Relaxed structures: amorphous W35Ni25P25B15

A learned potential made each cell by melting and quenching, and DFT then relaxed it at 0 K.

A cell of the glass, with its volume free (15 B, 25 Ni, 25 P and 35 W atoms), relaxed in r2SCAN:
100
Lattice="10.8316 0 0 0 10.8316 0 0 0 10.8316" pbc="T T T"
W 0.933 1.498 0.035
W 4.852 3.275 0.026
P 8.28 7.565 0.024
W 0.519 9.002 0.044
B 10.155 0.003 0.077
Ni 4.872 9.694 0.085
P 7.249 3.24 0.223
Ni 8.912 1.507 0.479
Ni 8.648 9.732 0.57
Ni 2.04 3.83 1.144
P 10.741 4.49 1.122
P 4.837 5.774 1.242
P 6.662 10.357 1.19
W 2.66 10.451 1.264
W 3.406 7.84 1.452
W 6.545 7.893 1.631
P 4.136 1.693 1.84
Ni 8.751 3.761 1.775
Ni 6.478 4.643 1.979
W 1.103 6.554 2.135
B 1.606 1.316 2.196
W 6.647 1.85 2.188
Ni 0.094 2.651 2.219
W 9.662 8.028 2.163
W 10.584 10.728 2.202
B 1.294 8.807 2.428
P 8.059 6.149 2.632
P 9.013 1.732 2.799
W 4.904 10.176 2.795
P 2.805 4.812 2.964
Ni 2.707 2.597 3.297
B 4.985 8.082 3.27
B 6.153 3.473 3.583
B 0.921 1.678 3.744
W 4.715 5.997 3.694
P 8.973 9.768 3.787
W 1.868 10.533 3.884
Ni 9.892 6.4 4.043
Ni 2.719 7.879 3.971
P 0.843 5.195 4.198
Ni 7.104 0.042 4.302
W 7.346 8.024 4.252
Ni 7.058 5.125 4.421
W 5.058 1.791 4.476
W 0.224 8.656 4.613
Ni 10.164 0.82 4.721
W 7.964 2.567 4.85
Ni 0.048 3.207 4.756
B 5.079 3.985 4.797
P 3.883 10.536 4.985
P 9.214 4.669 5.191
Ni 4.89 8.588 5.164
W 2.813 4.257 5.353
Ni 1.853 1.751 5.535
B 6.662 9.592 5.798
Ni 1.315 6.601 5.865
P 3.56 6.688 5.877
B 4.683 3.123 6.235
P 7.217 6.561 6.185
W 8.881 9.87 6.259
B 9.124 1.308 6.397
B 0.012 1.629 6.5
W 5.396 5.141 6.64
W 9.54 6.877 6.553
W 2.665 8.866 6.586
Ni 0.683 10.522 6.59
W 6.832 0.976 6.709
B 0.202 8.526 6.9
W 3.951 1.131 7.01
P 7.269 3.488 7.049
P 5.115 9.841 7.011
W 9.82 3.481 7.234
P 1.269 4.69 7.218
Ni 7.257 8.292 7.435
W 1.495 2.019 8.146
Ni 3.826 6.733 8.148
W 3.615 3.676 8.184
P 2.337 10.613 8.278
W 1.073 6.955 8.512
B 0.835 9.221 8.474
P 9.617 5.74 8.591
P 7.82 10.519 8.568
W 10.141 0.218 8.707
P 5.424 1.983 8.739
Ni 7.827 2.288 8.821
W 9.481 8.457 8.791
P 5.145 8.625 8.774
P 5.343 5.288 9.079
P 9.98 2.487 9.51
W 0.841 4.228 9.565
W 2.866 8.677 9.615
Ni 6.98 8.962 9.818
W 3.55 1.002 9.99
Ni 8.927 4.267 10.099
B 2.612 3.025 10.18
Ni 6.484 0.922 10.371
W 3.139 5.512 10.361
Ni 5.2 7.163 10.372
W 10.331 6.478 10.741
B 1.712 7.094 10.791

A cell of the glass, with its volume free (15 B, 25 Ni, 25 P and 35 W atoms), relaxed in r2SCAN:
100
Lattice="10.7625 0 0 0 10.7625 0 0 0 10.7625" pbc="T T T"
W 8.654 9.262 0.005
W 10.597 6.523 0.09
Ni 5.913 2.571 0.466
B 3.866 8.625 0.632
P 7.772 1.56 0.811
W 9.794 3.853 0.912
Ni 6.936 4.882 0.942
P 0.153 10.147 0.866
W 1.717 4.673 1.01
W 6.016 9.081 1.273
Ni 2.053 9.157 1.367
B 2.728 2.758 1.509
B 1.436 7.135 1.465
W 0.729 1.682 1.602
P 8.749 5.957 1.681
Ni 3.396 7.069 1.853
W 4.376 4.448 2.086
Ni 4.133 1.723 2.215
P 5.623 6.793 2.252
W 10.332 8.189 2.259
W 9.156 0.35 2.432
Ni 6.417 0.839 2.439
Ni 7.733 3 2.513
P 4.464 10.338 2.547
P 8.058 8.969 2.571
B 0.699 10.033 2.924
P 10.185 3 3.13
Ni 2.497 0.102 3.163
W 0.05 5.444 3.174
P 2.39 5.611 3.189
P 5.677 2.847 3.305
Ni 6.746 5.287 3.449
W 2.021 3.08 3.564
Ni 8.625 7.058 3.688
W 1.785 7.974 3.805
Ni 0.411 0.975 4.081
W 6.008 9.193 4.09
P 7.34 0.434 4.33
W 4.348 6.463 4.32
B 3.767 4.27 4.423
B 10.55 7.284 4.424
P 7.856 3.529 4.648
W 4.87 0.999 4.75
P 6.716 7.033 4.892
P 2.328 1.084 5.118
P 3.748 8.678 5.232
Ni 9.183 0.798 5.315
W 10.213 3.441 5.441
B 10.397 5.8 5.397
W 1.817 5.061 5.561
P 10.599 9.987 5.671
Ni 3.4 2.902 5.87
W 8.187 5.502 5.851
W 5.882 3.566 6.031
B 4.086 4.974 6.018
B 0.839 7.045 6.022
Ni 1.672 8.941 6.229
P 7.513 9.473 6.197
W 9.56 7.964 6.356
Ni 5.652 6.171 6.564
W 7.061 1.167 6.745
Ni 0.424 1.267 6.668
W 3.133 6.93 6.906
B 4.839 1.643 6.978
B 9.279 1.846 7.017
W 5.277 10.027 6.965
P 1.486 3.238 7.115
W 2.96 0.351 7.337
Ni 10.439 5.218 7.326
Ni 8.247 3.505 7.449
P 7.049 5.242 8.014
W 9.215 10.462 7.996
Ni 0.741 7.226 8.126
Ni 7.409 8.569 8.221
Ni 3.417 2.596 8.253
P 5.387 7.579 8.274
P 2.269 8.93 8.37
Ni 10.378 2.983 8.513
W 4.386 5.152 8.531
P 0.731 0.278 8.561
B 8.274 1.774 8.569
W 5.963 2.927 8.612
P 9.541 7.962 8.811
W 1.763 4.829 9.012
P 9.528 4.894 9.318
W 4.433 9.482 9.509
W 6.83 0.221 9.564
Ni 0.522 9.112 9.718
P 4.501 1.196 9.76
Ni 8.09 3.283 9.96
W 7.895 6.569 10.005
B 6.577 8.545 10.018
W 2.533 7.194 10.105
P 1.057 2.799 10.178
W 9.687 1.075 10.294
W 2.179 0.654 10.364
B 5.291 4.458 10.541
Ni 3.623 3.152 10.553
B 3.55 5.192 10.62
W 5.172 6.781 10.671

A cell of the glass, with its volume free (15 B, 25 Ni, 25 P and 35 W atoms), relaxed in r2SCAN:
100
Lattice="10.8399 0 0 0 10.8399 0 0 0 10.8399" pbc="T T T"
P 4.166 8.062 0.058
W 5.414 1.266 0.19
P 10.214 7.109 0.194
W 4.216 5.577 0.33
B 2.69 3.671 0.414
Ni 2.357 9.584 0.475
W 9.125 3.326 0.592
Ni 6.398 3.572 0.704
B 4.396 3.257 0.787
B 1.876 5.127 0.82
B 0.996 0.233 0.895
W 2.926 1.473 1.058
Ni 0.805 3.027 1.146
W 9.785 0.761 1.533
Ni 10.818 5.342 1.482
W 6.179 7.749 1.456
Ni 8.843 8.785 1.479
Ni 8.568 6.279 1.645
W 4.584 10.042 1.643
Ni 0.438 8.371 1.71
P 7.505 2.078 1.8
P 6.496 5.456 1.825
W 7.191 10.618 2.057
W 3.092 3.905 2.547
Ni 2.083 6.331 2.475
P 2.45 8.489 2.466
W 5.156 2.16 2.801
P 10.176 3.603 2.848
Ni 4.611 6.046 2.903
W 1.646 10.813 2.969
W 7.808 4.004 3.157
B 1.121 4.607 3.178
P 9.697 7.852 3.236
B 5.99 9.12 3.236
B 3.911 0.452 3.322
B 2.921 1.839 3.332
B 5.553 7.587 3.649
B 8.587 0.381 3.754
Ni 8.002 9.062 3.935
W 1.015 2.477 4.145
W 10.345 5.764 4.105
B 3.025 7.217 4.07
Ni 0.975 7.999 4.116
W 3.837 9.287 4.246
P 10.502 0.41 4.345
P 4.708 4.407 4.39
W 6.176 0.069 4.549
P 7.88 2.095 4.647
W 2.297 5.279 5.029
B 6.033 8.64 5
Ni 5.829 2.624 5.216
Ni 9.435 3.575 5.214
W 3.631 1.106 5.409
P 8.43 5.619 5.423
W 4.751 6.852 5.534
Ni 6.505 4.899 5.67
P 8.707 8.611 5.928
P 2.302 3.038 6.088
P 0.444 6.98 6.132
Ni 2.484 7.883 6.177
W 0.159 9.358 6.299
P 2.487 10.135 6.325
P 7.527 0.168 6.554
Ni 1.079 1.327 6.736
W 4.876 9.419 6.787
W 4.324 4.139 6.866
Ni 10.318 5.223 6.855
B 3.16 6.032 6.91
W 7.786 2.519 7.038
W 7.091 7.228 6.968
P 10.176 2.747 7.083
P 5.116 1.803 7.249
Ni 1.611 6.275 8.032
Ni 6.999 4.641 8.138
W 8.815 9.634 8.138
W 1.426 3.723 8.212
P 0.09 10.783 8.19
W 4.116 7.296 8.349
P 8.702 6.063 8.457
Ni 10.527 7.587 8.621
P 6.36 8.854 8.63
W 1.986 9.105 8.64
W 6.659 0.583 8.728
Ni 9.328 3.967 8.771
P 5.156 5.195 9.02
W 9.279 1.379 9.367
W 3.667 3.132 9.387
P 3.478 0.734 9.515
Ni 4.425 9.728 9.486
P 7.308 2.887 9.596
W 1.222 1.331 9.793
Ni 0.244 5.22 9.912
B 10.824 3.17 9.97
B 2.317 4.894 9.967
W 8.184 7.811 9.984
W 10.641 9.608 10.355
Ni 6.97 5.649 10.461
W 1.832 7.144 10.462
Ni 6.459 9.677 10.655
P 8.398 10.488 10.717

A cell of the glass, with its volume free (15 B, 25 Ni, 25 P and 35 W atoms), relaxed in r2SCAN:
100
Lattice="10.9194 0 0 0 10.9194 0 0 0 10.9194" pbc="T T T"
W 8.301 7.282 0.026
P 0.584 0.441 0.337
Ni 6.726 0.216 0.482
W 4.015 6.019 0.736
B 4.176 3.507 0.798
Ni 2.12 4.141 0.872
W 10.03 9.609 0.993
Ni 10.093 5.31 1.176
P 1.325 8.787 1.212
W 0.204 2.672 1.281
Ni 3.182 9.824 1.347
Ni 8.577 2.423 1.388
B 9.971 0.834 1.549
W 3.06 1.551 1.522
Ni 6.015 2.658 1.583
B 10.166 7.369 1.641
W 6.211 7.194 1.859
P 6.73 9.535 2.012
P 5.621 4.793 2.137
W 1.716 6.533 2.072
P 8.294 6.087 2.227
P 3.888 7.988 2.268
Ni 8.328 0.063 2.491
Ni 8.55 8.444 2.695
W 1.065 0.042 2.767
Ni 5.873 0.515 2.789
W 3.343 3.924 2.997
B 1.471 2.303 3.152
Ni 0.275 8.528 3.176
W 0.565 4.441 3.273
P 7.549 2.008 3.352
W 8.895 4.19 3.528
Ni 9.955 6.561 3.551
Ni 3.748 10.455 3.558
W 10 1.763 3.682
P 4.261 1.696 3.774
Ni 6.079 3.7 3.904
P 9.745 9.955 3.933
W 4.49 6.229 3.99
B 0.925 6.849 4.212
W 2.673 8.11 4.388
P 6.656 7.215 4.487
P 6.079 10.265 4.638
B 1.915 3.316 4.67
Ni 6.094 1.54 5.042
Ni 2.089 5.371 5.043
P 2.105 10.388 5.031
Ni 1.178 1.401 5.089
B 7.489 4.501 5.209
B 10.855 5.887 5.282
W 8.117 8.982 5.508
W 4.023 3.493 5.591
Ni 8.308 2.69 5.694
Ni 4.005 0.444 5.826
W 8.592 6.269 5.799
B 6.345 3.402 5.916
W 10.808 3.716 5.88
W 0.025 8.029 5.855
W 5.12 8.48 6.038
P 10.132 1.25 6.109
B 1.972 2.834 6.31
W 5.873 5.534 6.344
Ni 3.513 6.655 6.486
W 2.436 9.135 7.002
B 6.994 7.445 7.058
P 5.552 1.375 7.153
P 8.834 10.665 7.169
P 8.8 4.184 7.344
P 6.769 9.535 7.38
Ni 1.905 4.458 7.481
B 3.967 4.912 7.548
Ni 0.799 1.894 7.622
W 10.633 5.945 7.627
W 3.468 2.261 7.894
Ni 9.144 2.065 7.98
W 9.009 8.296 8.14
W 6.685 3.148 8.18
P 0.552 8.319 8.258
P 2.189 0.219 8.429
P 4.208 8.036 8.381
W 4.546 10.461 8.399
B 5.404 5.055 8.521
W 7.554 5.917 8.628
W 2.305 6.595 8.687
W 7.133 0.413 8.895
Ni 6.481 8.336 9.136
P 10.526 2.642 9.548
W 3.506 4.316 9.629
Ni 0.675 4.561 9.822
P 9.615 5.535 9.908
W 1.824 2.09 10.05
W 4.917 1.958 10.183
P 8.339 9.648 10.271
P 7.342 2.363 10.523
B 6.076 6.888 10.482
W 0.281 7.261 10.481
W 6.097 4.609 10.585
Ni 4.577 8.399 10.597
B 1.962 5.901 10.796
P 4.554 10.668 10.904

A cell of the glass, with its volume free (15 B, 25 Ni, 25 P and 35 W atoms), relaxed in r2SCAN:
100
Lattice="10.8143 0 0 0 10.8143 0 0 0 10.8143" pbc="T T T"
P 9.813 3.249 0.181
W 6.913 8.851 0.38
Ni 9.374 9.835 0.395
P 7.917 0.635 0.463
B 9.244 7.327 0.465
W 0.573 8.144 0.522
P 0.543 10.714 0.539
W 5.18 5.221 0.565
Ni 1.104 3.543 0.784
P 2.778 5.184 0.843
B 4.85 7.742 1.108
W 7.547 3.257 1.177
W 3.712 0.716 1.287
B 5.058 9.519 1.468
P 5.223 2.62 1.639
B 7.67 7.054 1.573
B 7.154 5.43 1.706
W 9.428 5.4 1.78
Ni 3.083 8.906 1.808
Ni 1.147 5.817 1.953
W 6.323 0.404 2.123
Ni 9.037 8.262 2.244
Ni 1.15 1.354 2.253
B 5.969 6.576 2.38
W 3.022 3.39 2.58
Ni 9.618 2.813 2.726
W 3.771 6.3 2.724
W 0.438 9.66 2.891
B 2.41 10.644 2.863
P 0.655 3.804 2.957
Ni 6.626 8.483 2.989
W 5.811 4.41 3.171
P 1.893 7.638 3.234
P 9.938 0.809 3.368
Ni 10.603 6.98 3.443
Ni 4.374 10.14 3.506
Ni 8.341 10.165 3.739
P 3.445 1.378 3.843
P 8.063 3.884 3.808
W 7.889 6.334 3.939
B 5.613 6.877 4.057
P 6.955 1.005 4.44
P 3.83 4.58 4.474
W 1.445 5.371 4.627
P 9.455 8.443 4.593
P 5.591 8.925 4.835
Ni 1.95 0.192 4.853
Ni 6.431 3.01 5.245
W 3.688 7.398 5.267
Ni 10.286 10.516 5.277
W 1.075 8.394 5.385
W 9.023 2.079 5.494
P 10.569 3.922 5.607
Ni 5.901 5.496 5.6
W 4.924 0.688 5.778
W 10.076 6.412 5.871
P 3.265 9.677 6.068
Ni 7.611 0.017 6.341
W 8.253 4.58 6.268
P 0.549 1.32 6.382
B 1.646 6.556 6.56
P 4.557 2.914 6.75
W 3.356 5.015 6.742
P 8.142 8.913 7.14
W 5.623 9.111 7.238
Ni 1.411 10.285 7.157
P 4.977 6.691 7.259
W 7.35 6.725 7.547
W 0.838 4.547 7.595
W 6.84 2.256 7.656
Ni 9.83 10.277 7.725
W 2.338 2.137 7.811
P 9.058 1.475 7.957
W 2.872 8.072 7.954
B 5.687 0.399 8.112
Ni 0.486 7.017 8.097
Ni 3.706 10.703 8.054
P 9.391 5.744 8.264
B 4.523 1.788 8.433
B 2.92 4.075 8.603
W 5.262 4.604 8.707
P 0.622 9.059 8.749
Ni 9.275 3.536 8.762
B 7.015 8.397 9.011
W 7.574 10.539 9.062
W 9.276 8.139 9.271
B 1.451 3.56 9.505
W 2.447 5.977 9.503
P 7.238 3.622 9.617
W 5.205 7.3 9.645
B 3.459 0.947 9.776
Ni 2.199 10.015 9.954
Ni 9.837 1.207 10.069
Ni 4.826 10.063 10.124
W 10.7 5.46 10.246
W 5.825 1.688 10.258
W 7.647 5.987 10.276
Ni 1.552 1.541 10.353
W 3.554 3.139 10.435
P 3.096 8.119 10.522

A cell of the glass, with its volume free (15 B, 25 Ni, 25 P and 35 W atoms), relaxed in r2SCAN:
100
Lattice="10.8305 0 0 0 10.8305 0 0 0 10.8305" pbc="T T T"
P 6.352 1.848 0.144
Ni 2.876 6.037 0.33
B 0.596 10.131 0.342
W 2.776 10.3 0.32
P 8.296 9.824 0.388
W 8.769 1.541 0.672
W 6.246 4.297 0.889
P 6.574 6.818 0.939
Ni 0.676 1.107 1.046
P 0.911 5.616 1.188
W 1.178 8.127 1.315
W 4.375 8.177 1.357
W 4.107 1.744 1.475
W 6.298 10.665 1.595
Ni 10.006 9.962 1.741
W 10.773 3.525 1.797
P 4.365 5.456 1.77
P 8.375 3.706 1.909
B 2.025 2.187 1.998
B 4.12 10.33 2.044
Ni 7.607 8.41 2.182
P 9.736 7.756 2.325
B 10.076 1.302 2.395
W 6.685 2.251 2.707
W 2.449 4.261 2.712
B 2.784 9.181 2.721
Ni 2.689 0.272 3.302
Ni 8.468 0.345 3.284
W 5.839 6.642 3.315
W 2.776 6.9 3.255
B 3.124 2.263 3.436
B 10.592 0.121 3.465
W 0.198 5.985 3.507
Ni 0.875 1.997 3.569
B 6.435 0.24 3.702
W 4.937 3.926 3.66
W 0.684 8.912 3.833
W 5.05 9.272 3.812
Ni 8.963 3.764 3.949
Ni 8.487 6.92 4.102
P 7.272 5.123 4.531
W 4.802 1.382 4.68
P 0.25 3.809 4.733
B 1.964 5.109 4.729
P 8.641 1.812 4.881
P 7.11 8.422 4.858
B 9.663 10.762 4.933
Ni 0.829 0.223 5.134
Ni 2.524 3.138 5.151
P 4.149 7.187 5.222
W 2.878 9.513 5.298
P 10.218 7.312 5.413
Ni 5.468 5.523 5.823
W 1.793 7.055 5.82
Ni 9.037 9.123 5.832
W 7.099 0.13 5.881
W 6.926 3.186 6.026
Ni 9.138 4.906 6.007
P 4.474 3.402 6.17
Ni 5.427 8.538 6.521
P 4.712 10.62 6.469
Ni 2.836 4.901 6.754
W 7.753 7.014 6.85
W 9.823 0.839 6.927
P 1.562 0.951 6.942
W 0.402 3.181 7.13
B 8.873 3.234 7.302
B 7.813 1.749 7.534
P 1.839 8.72 7.475
B 7.789 4.789 7.56
P 7.319 9.251 7.581
W 5.452 1.654 7.728
P 1.14 5.726 7.835
W 10.386 7.625 7.767
P 5.564 6.636 7.933
W 2.908 2.642 8.038
Ni 5.097 4.459 8.089
W 3.182 10.564 8.327
W 9.829 4.965 8.557
W 3.278 7.085 8.552
P 10.056 9.974 8.603
Ni 9.436 2.185 8.994
W 7.226 3.334 9.118
W 7.669 0.273 9.184
Ni 8.456 8.546 9.319
W 0.951 1.011 9.365
P 3.365 4.69 9.417
W 7.309 6.023 9.518
Ni 1.114 9.101 9.517
P 4.42 8.939 9.767
Ni 5.119 0.297 9.986
B 3.284 1.354 9.954
Ni 4.733 2.945 9.996
Ni 0.83 6.676 9.952
P 10.758 3.318 10.158
P 9.524 6.819 10.152
B 2.685 7.98 10.458
Ni 6.41 8.677 10.605
W 2.213 3.111 10.806
Ni 8.877 4.343 10.815
